Relaxed surfaces of Mn4Ni15Ga (P4/mmm)

Miller indices refer to the conventional cell with roughly a = 3.6 Å, c = 17.8 Å. A slab's termination, or an adsorbate's site, needn't be the most stable one. Unless it was free, the lattice is the bulk crystal's, which may come from another functional.

A (115) slab (4 Ga, 16 Mn and 60 Ni atoms, net moment 90.5 μB), relaxed in RPBE:
80
Lattice="5.1088 0 0 2.5544 22.0689 0 0 0 20.5381" pbc="T T F"
Ga 5.109 14.676 7.033
Mn 2.554 1.421 7.081
Mn 5.109 5.851 7.08
Mn 2.554 10.286 7.074
Mn 2.554 19.058 7.091
Ni 5.109 1.427 7.21
Ni 1.273 3.634 7.208
Ni 3.836 3.634 7.208
Ni 2.554 5.855 7.206
Ni 1.283 8.063 7.197
Ni 3.826 8.063 7.197
Ni 5.109 10.278 7.183
Ni 3.84 12.49 7.208
Ni 6.377 12.49 7.208
Ni 2.554 14.678 7.203
Ni 3.834 16.858 7.197
Ni 6.383 16.858 7.197
Ni 5.109 19.072 7.212
Ni 3.834 21.273 7.21
Ni 6.384 21.273 7.21
Ni 1.288 2.156 9.224
Ni 3.82 2.156 9.224
Mn 2.554 4.376 9.241
Ni 5.109 4.388 9.223
Ni 1.266 6.582 9.222
Ni 3.843 6.582 9.222
Ni 2.554 8.804 9.221
Mn 5.109 8.795 9.221
Ni 1.29 10.985 9.211
Ni 3.818 10.985 9.211
Ni 5.109 13.208 9.241
Ni 3.84 15.396 9.239
Ni 6.378 15.396 9.239
Ni 2.554 17.606 9.22
Mn 5.109 17.599 9.245
Ni 3.821 19.801 9.229
Ni 6.396 19.801 9.229
Mn 2.554 22.019 9.245
Ni 5.109 22.031 9.226
Ga 2.554 13.205 9.258
Ni 1.288 0.695 11.314
Ni 3.82 0.695 11.314
Ni 2.554 2.889 11.312
Mn 5.109 2.9 11.293
Ni 1.267 5.119 11.309
Ni 3.842 5.119 11.309
Mn 2.554 7.32 11.293
Ni 5.109 7.313 11.318
Ni 1.286 9.524 11.299
Ni 3.823 9.524 11.299
Ni 2.554 11.711 11.297
Ga 5.109 11.714 11.28
Ni 3.845 13.935 11.327
Ni 6.373 13.935 11.327
Mn 2.554 16.124 11.317
Ni 5.109 16.115 11.317
Ni 3.82 18.337 11.317
Ni 6.397 18.337 11.317
Ni 2.554 20.532 11.315
Mn 5.109 20.543 11.297
Ni 5.109 1.424 13.329
Ni 1.279 3.647 13.328
Ni 3.83 3.647 13.328
Ni 2.554 5.847 13.326
Ni 1.28 8.062 13.341
Ni 3.829 8.062 13.341
Ni 5.109 10.241 13.335
Ni 3.823 12.429 13.33
Ni 6.395 12.429 13.33
Ni 3.838 16.856 13.342
Ni 6.38 16.856 13.342
Ni 5.109 19.064 13.333
Ni 3.827 21.285 13.33
Ni 6.39 21.285 13.33
Mn 5.109 5.862 13.447
Ni 2.554 14.641 13.355
Mn 2.554 1.43 13.457
Ga 2.554 10.243 13.505
Mn 5.109 14.633 13.464
Mn 2.554 19.069 13.458

A (115) slab with H2O added as an adsorbate (4 Ga, 2 H, 16 Mn, 60 Ni and 1 O atoms, net moment 91.1 μB), relaxed in RPBE with the first 40 atoms held:
83
Lattice="5.1088 0 0 2.5544 22.0689 0 0 0 20.5381" pbc="T T F"
Mn 2.554 1.421 5.831
Mn 5.109 5.851 5.83
Mn 2.554 10.286 5.824
Ga 5.109 14.676 5.783
Mn 2.554 19.058 5.841
Ni 1.283 8.063 5.947
Ni 3.826 8.063 5.947
Ni 5.109 10.278 5.933
Ni 3.834 16.858 5.947
Ni 6.383 16.858 5.947
Ni 5.109 1.427 5.96
Ni 1.273 3.634 5.958
Ni 3.836 3.634 5.958
Ni 2.554 5.855 5.956
Ni 3.84 12.49 5.958
Ni 6.377 12.49 5.958
Ni 2.554 14.678 5.953
Ni 5.109 19.072 5.962
Ni 3.834 21.273 5.96
Ni 6.384 21.273 5.96
Ni 1.288 2.156 7.974
Ni 3.82 2.156 7.974
Mn 2.554 4.376 7.991
Ni 5.109 4.388 7.973
Ni 1.266 6.582 7.972
Ni 3.843 6.582 7.972
Ni 2.554 8.804 7.971
Mn 5.109 8.795 7.971
Ni 1.29 10.985 7.961
Ni 3.818 10.985 7.961
Ga 2.554 13.205 8.008
Ni 5.109 13.208 7.991
Ni 3.84 15.396 7.989
Ni 6.378 15.396 7.989
Ni 2.554 17.606 7.97
Mn 5.109 17.599 7.995
Ni 3.821 19.801 7.979
Ni 6.396 19.801 7.979
Mn 2.554 22.019 7.995
Ni 5.109 22.031 7.976
Mn 5.109 2.902 10.044
Mn 2.555 7.322 10.045
Ni 2.554 11.715 10.037
Ga 5.11 11.711 10.025
Mn 5.109 20.546 10.049
Ni 1.289 0.696 10.067
Ni 3.82 0.696 10.067
Ni 2.555 2.89 10.065
Ni 1.267 5.119 10.061
Ni 3.842 5.119 10.061
Ni 5.109 7.314 10.071
Ni 1.286 9.525 10.053
Ni 3.823 9.525 10.053
Ni 3.854 13.938 10.089
Ni 6.363 13.937 10.091
Mn 2.554 16.126 10.056
Ni 5.11 16.108 10.083
Ni 3.821 18.34 10.064
Ni 6.397 18.339 10.066
Ni 2.555 20.535 10.068
Ni 5.109 1.427 12.084
Ni 1.278 3.647 12.083
Ni 3.83 3.647 12.083
Ni 2.554 5.847 12.079
Ni 1.28 8.061 12.095
Ni 3.829 8.061 12.095
Ni 5.109 10.241 12.092
Ni 3.822 12.413 12.065
Ni 6.398 12.416 12.071
Ni 2.555 14.648 12.081
Ni 3.831 16.867 12.08
Ni 6.388 16.866 12.085
Ni 5.108 19.067 12.085
Ni 3.828 21.289 12.086
Ni 6.389 21.289 12.086
Mn 2.554 1.433 12.21
Mn 5.109 5.862 12.2
Mn 2.554 19.075 12.208
Ga 2.555 10.24 12.261
Mn 5.112 14.635 12.335
O 4.938 14.533 14.666
H 4.628 13.618 14.803
H 4.164 15.089 14.877

A (115) slab with NH3 added as an adsorbate (4 Ga, 3 H, 16 Mn, 1 N and 60 Ni atoms, net moment 90.8 μB), relaxed in RPBE with the first 40 atoms held:
84
Lattice="5.1088 0 0 2.5544 22.0689 0 0 0 20.5381" pbc="T T F"
Mn 2.554 1.421 5.831
Mn 5.109 5.851 5.83
Mn 2.554 10.286 5.824
Ga 5.109 14.676 5.783
Mn 2.554 19.058 5.841
Ni 1.283 8.063 5.947
Ni 3.826 8.063 5.947
Ni 5.109 10.278 5.933
Ni 3.834 16.858 5.947
Ni 6.383 16.858 5.947
Ni 5.109 1.427 5.96
Ni 1.273 3.634 5.958
Ni 3.836 3.634 5.958
Ni 2.554 5.855 5.956
Ni 3.84 12.49 5.958
Ni 6.377 12.49 5.958
Ni 2.554 14.678 5.953
Ni 5.109 19.072 5.962
Ni 3.834 21.273 5.96
Ni 6.384 21.273 5.96
Ni 1.288 2.156 7.974
Ni 3.82 2.156 7.974
Mn 2.554 4.376 7.991
Ni 5.109 4.388 7.973
Ni 1.266 6.582 7.972
Ni 3.843 6.582 7.972
Ni 2.554 8.804 7.971
Mn 5.109 8.795 7.971
Ni 1.29 10.985 7.961
Ni 3.818 10.985 7.961
Ga 2.554 13.205 8.008
Ni 5.109 13.208 7.991
Ni 3.84 15.396 7.989
Ni 6.378 15.396 7.989
Ni 2.554 17.606 7.97
Mn 5.109 17.599 7.995
Ni 3.821 19.801 7.979
Ni 6.396 19.801 7.979
Mn 2.554 22.019 7.995
Ni 5.109 22.031 7.976
Mn 5.109 2.901 10.045
Mn 2.554 7.321 10.045
Ni 2.554 11.719 10.039
Ga 5.109 11.711 10.024
Mn 5.109 20.545 10.049
Ni 1.289 0.695 10.067
Ni 3.82 0.695 10.067
Ni 2.554 2.89 10.065
Ni 1.267 5.118 10.061
Ni 3.842 5.118 10.061
Ni 5.109 7.314 10.071
Ni 1.286 9.525 10.052
Ni 3.822 9.525 10.052
Ni 3.856 13.938 10.095
Ni 6.362 13.938 10.095
Mn 2.554 16.125 10.05
Ni 5.109 16.104 10.085
Ni 3.822 18.339 10.065
Ni 6.396 18.339 10.065
Ni 2.554 20.535 10.067
Ni 5.109 1.425 12.085
Ni 1.278 3.646 12.083
Ni 3.831 3.646 12.083
Ni 2.554 5.846 12.08
Ni 1.28 8.061 12.095
Ni 3.829 8.061 12.095
Ni 5.109 10.241 12.09
Ni 3.821 12.417 12.068
Ni 6.397 12.417 12.068
Ni 2.554 14.655 12.078
Ni 3.828 16.863 12.08
Ni 6.39 16.863 12.08
Ni 5.109 19.064 12.087
Ni 3.828 21.287 12.086
Ni 6.389 21.287 12.086
Mn 2.554 1.432 12.209
Mn 5.109 5.862 12.199
Mn 2.554 19.072 12.207
Ga 2.554 10.241 12.258
Mn 5.109 14.635 12.36
N 5.109 14.636 14.553
H 5.109 13.682 14.922
H 4.284 15.119 14.918
H 5.934 15.119 14.918
